Relaxed structures from a DFT study of interstitial H in amorphous In-Ga-Zn oxide (In:Ga:Zn = 3:2:1)

They can include metastable forms and reference structures, such as a clean host or a free molecule. Learned potentials proposed many of the starting structures, and made any amorphous part.

A periodic cell (Ga24HIn36O102Zn12, charge -1), relaxed in HSE06:
175
Lattice="12.9878 0 0 0 12.9878 0 0 0 12.9878" pbc="T T T"
O 10.171 11.433 0.109
O 0.694 11.77 0.149
In 0.186 4.391 0.193
O 9.053 9.135 0.387
Ga 10.275 0.256 0.535
O 0.644 2.421 0.818
O 12.337 9.457 0.772
In 2.749 11.963 0.774
O 2.886 5.816 0.923
Ga 0.443 8.026 0.996
Ga 4.234 4.516 1.064
O 5.45 0.623 1.169
In 7.397 1.458 1.217
O 5.667 5.612 1.302
O 10.564 6.715 1.312
O 7.55 3.566 1.432
O 6.628 8.144 1.375
O 0.137 6.226 1.508
O 11.59 4.001 1.6
In 8.642 7.474 1.596
In 5.948 10.165 1.553
Ga 12.518 11.168 1.616
O 9.603 1.459 1.833
Zn 9.341 10.433 1.806
O 3.971 10.873 1.977
O 11.721 12.908 1.951
O 7.641 11.267 2.15
In 11.844 2.064 2.257
In 2.053 2.475 2.32
O 4.005 3.25 2.438
Ga 11.538 5.637 2.414
O 1.6 8.301 2.394
O 2.801 0.483 2.609
In 1.993 6.316 2.837
O 10.957 10.595 2.822
In 5.644 7.139 2.935
O 0.883 10.955 2.913
Ga 7.376 4.426 3.026
In 4.849 0.735 3.132
O 7.707 6.225 3.133
O 1.546 4.33 3.214
O 8.984 8.421 3.436
O 6.998 1.239 3.49
O 5.354 9.346 3.527
O 0.509 1.694 3.572
Zn 9.096 1.732 3.693
O 3.922 6.325 3.735
Ga 3.866 10.525 3.802
Zn 10.895 12.266 3.819
Ga 0.964 9.294 3.904
O 12.42 8.138 4.027
In 7.454 12.079 4.028
In 1.337 12.736 4.006
Zn 4.095 4.351 4.09
O 8.585 3.577 4.168
O 11.118 5.52 4.201
O 5.377 11.945 4.235
O 10.991 2.459 4.259
O 6.013 4.247 4.268
In 10.679 9.115 4.327
O 2.758 9.162 4.632
O 9.243 12.966 4.556
Ga 8.271 7.226 4.759
Ga 10.215 4.037 4.896
O 2.965 11.765 4.973
O 12.442 12.616 4.971
O 4.713 1.535 5.088
Zn 1.252 4.466 5.106
O 1.395 6.438 5.128
O 6.473 7.687 5.078
Ga 6.141 9.489 5.251
Zn 12.43 6.79 5.409
O 7.65 10.486 5.396
In 6.592 2.654 5.49
In 12.463 1.721 5.599
O 0.433 10.057 5.635
O 3.036 3.778 5.719
O 10.598 10.701 5.663
In 3.241 7.293 5.827
O 1.574 1.019 5.928
Ga 3.157 1.928 5.915
O 7.99 5.826 6.021
O 9.489 8.047 6
Zn 4.732 12.21 6.208
O 12.965 3.686 6.258
Ga 12.201 11.289 6.294
In 5.894 5.953 6.437
Zn 9.185 0.318 6.493
O 4.949 10.166 6.465
In 2.247 10.473 6.505
O 8.19 2.009 6.638
O 10.216 3.967 6.77
O 11.012 0.803 6.867
In 9.063 9.909 6.923
O 5.681 3.837 7.054
O 11.513 6.378 7.063
Ga 11.867 4.613 7.385
O 2.672 8.695 7.414
O 5.899 0.053 7.529
In 9.375 6.277 7.483
O 3.399 1.816 7.755
In 3.667 4.021 7.797
O 0.168 11.761 7.791
O 8.844 11.907 7.821
O 3.075 11.911 7.865
In 1.623 0.419 8.015
Ga 8.87 3.003 8.063
Zn 4.444 9.586 8.226
O 3.077 6.052 8.258
O 0.018 1.727 8.356
O 7.474 9.603 8.367
O 10.711 10.003 8.353
Ga 11.327 0.957 8.627
H 2.199 5.915 8.641
O 5.873 6.263 8.627
O 8.511 4.7 8.675
In 6.842 11.627 8.697
In 5.272 1.592 8.82
O 9.406 7.554 9.126
O 2.059 3.833 9.192
O 12.175 4.46 9.171
Zn 1.77 8.531 9.153
O 10.094 2.157 9.339
O 7.232 2.37 9.255
Ga 0.442 3.14 9.428
O 0.216 7.423 9.406
Ga 9.811 11.356 9.385
In 6.629 4.488 9.548
Ga 4.383 6.804 9.493
In 11.381 8.393 9.491
O 4.688 3.577 9.629
O 5.101 10.844 9.63
Ga 12.974 11.405 9.671
O 11.269 12.466 9.716
O 3.849 8.499 9.766
Ga 8.087 8.643 9.838
O 1.606 10.336 9.836
In 3.218 11.901 10.159
O 1.183 12.884 10.186
O 8.068 12.396 10.278
O 4.514 0.588 10.46
Zn 12.85 5.894 10.517
O 9.188 10.043 10.667
O 12.213 10.068 10.784
O 6.708 8.216 10.948
In 8.015 1.437 10.966
In 3.052 4.199 10.975
O 0.069 2.644 11.124
O 3.833 6.106 11.098
In 10.936 2.943 11.267
In 4.968 9.584 11.365
O 6.487 5.033 11.54
O 11.011 7.592 11.491
O 8.97 3.187 11.731
O 1.29 5.211 11.666
Zn 1.271 10.007 11.798
O 11.466 4.926 11.877
O 3.233 10.811 11.984
In 0.587 0.845 12.186
In 8.171 11.266 12.169
O 6.573 2.263 12.267
In 10.819 9.534 12.3
O 11.398 1.209 12.431
In 4.623 1.459 12.385
O 1.486 8.129 12.449
Ga 10.299 6.224 12.49
Ga 2.983 7.049 12.511
Ga 7.663 4.146 12.648
In 6.253 6.873 12.552
O 6.253 10.733 12.579
O 2.674 0.703 12.659
O 3.786 3.375 12.675
O 8.456 0.32 12.764
O 4.494 8.087 12.756
O 8.483 5.991 12.88
